Relaxed point defects in Fe7Ni2 (P-3m1)

Each is one defect in a periodic cell, named by the atoms that it adds and removes. Nearby atoms may have rearranged, and its site needn't be the most stable one. Unless it was free, the lattice is the bulk crystal's, which may come from another functional.

One interstitial O atom (Fe63Ni18O, net moment 192.9 μB), relaxed in r2SCAN with the lattice free:
82
Lattice="6.0535 3.5578 -7.4604 0 7.0007 7.4059 6.0534 -3.5578 7.4605" pbc="T T T"
Fe 6.054 3.55 -4.972
Fe 6.054 5.916 -4.231
Fe 4.043 2.367 -4.14
Fe 8.066 2.367 -4.14
Fe 6.054 3.515 -2.506
Ni 6.054 6.201 -1.867
Ni 4.022 2.306 -1.649
Ni 8.087 2.306 -1.649
Fe 4.034 4.685 -0.856
Fe 8.074 4.685 -0.856
Fe 6.054 8.302 -0.854
Fe 6.054 1.083 -0.828
Fe 2.011 1.178 -0.835
Fe 10.097 1.178 -0.835
O 6.054 4.683 -0.849
Fe 6.054 3.18 0.207
Fe 3.991 2.283 0.836
Fe 8.117 2.283 0.836
Fe 6.054 5.859 0.805
Ni 1.993 1.162 1.631
Ni 10.116 1.162 1.631
Ni 4.026 4.653 1.635
Ni 8.083 4.653 1.635
Ni 6.054 8.215 1.596
Ni 6.054 1.087 1.681
Fe 2.019 3.516 2.444
Fe 10.09 3.516 2.444
Fe 4.039 7.024 2.427
Fe 8.069 7.024 2.427
Fe 4.026 -0.024 2.486
Fe 8.083 -0.024 2.486
Fe 6.054 3.464 2.535
Fe 6.054 -1.2 3.319
Fe 4.034 2.317 3.31
Fe 8.075 2.317 3.311
Fe 2.028 5.86 3.263
Fe 6.054 5.857 3.258
Fe 10.081 5.86 3.263
Fe 6.054 1.134 4.136
Fe 2.019 1.167 4.109
Fe 10.09 1.167 4.109
Fe 4.058 4.677 4.098
Fe 8.051 4.677 4.098
Fe 6.054 8.189 4.085
Fe 2.065 3.54 4.903
Fe 10.043 3.54 4.903
Fe 4.04 7.003 4.911
Fe 8.069 7.003 4.911
Fe 4.021 -0.03 4.955
Fe 8.088 -0.03 4.955
Fe 6.054 3.481 4.96
Ni 6.054 5.811 5.747
Ni 6.054 -1.199 5.79
Ni 4.034 2.314 5.787
Ni 8.075 2.314 5.787
Ni 2.026 5.851 5.761
Ni 10.082 5.851 5.761
Fe 6.054 1.137 6.607
Fe 4.042 4.655 6.591
Fe 8.067 4.655 6.591
Fe 4.037 -0.031 7.425
Fe 8.072 -0.031 7.425
Fe 2.021 3.504 7.411
Fe 6.054 3.475 7.425
Fe 10.088 3.504 7.411
Fe 4.025 6.972 7.405
Fe 8.084 6.972 7.405
Fe 6.054 -3.53 7.463
Fe 6.054 -1.195 8.239
Fe 4.02 2.308 8.241
Fe 8.088 2.308 8.241
Fe 2.015 5.834 8.234
Fe 6.054 5.802 8.226
Fe 10.093 5.834 8.234
Ni 6.054 1.143 9.057
Ni 4.03 4.647 9.054
Ni 8.078 4.647 9.054
Fe 6.054 3.47 9.894
Fe 6.054 1.163 11.521
Fe 4.032 4.63 11.542
Fe 8.077 4.63 11.542
Fe 6.054 3.469 12.376
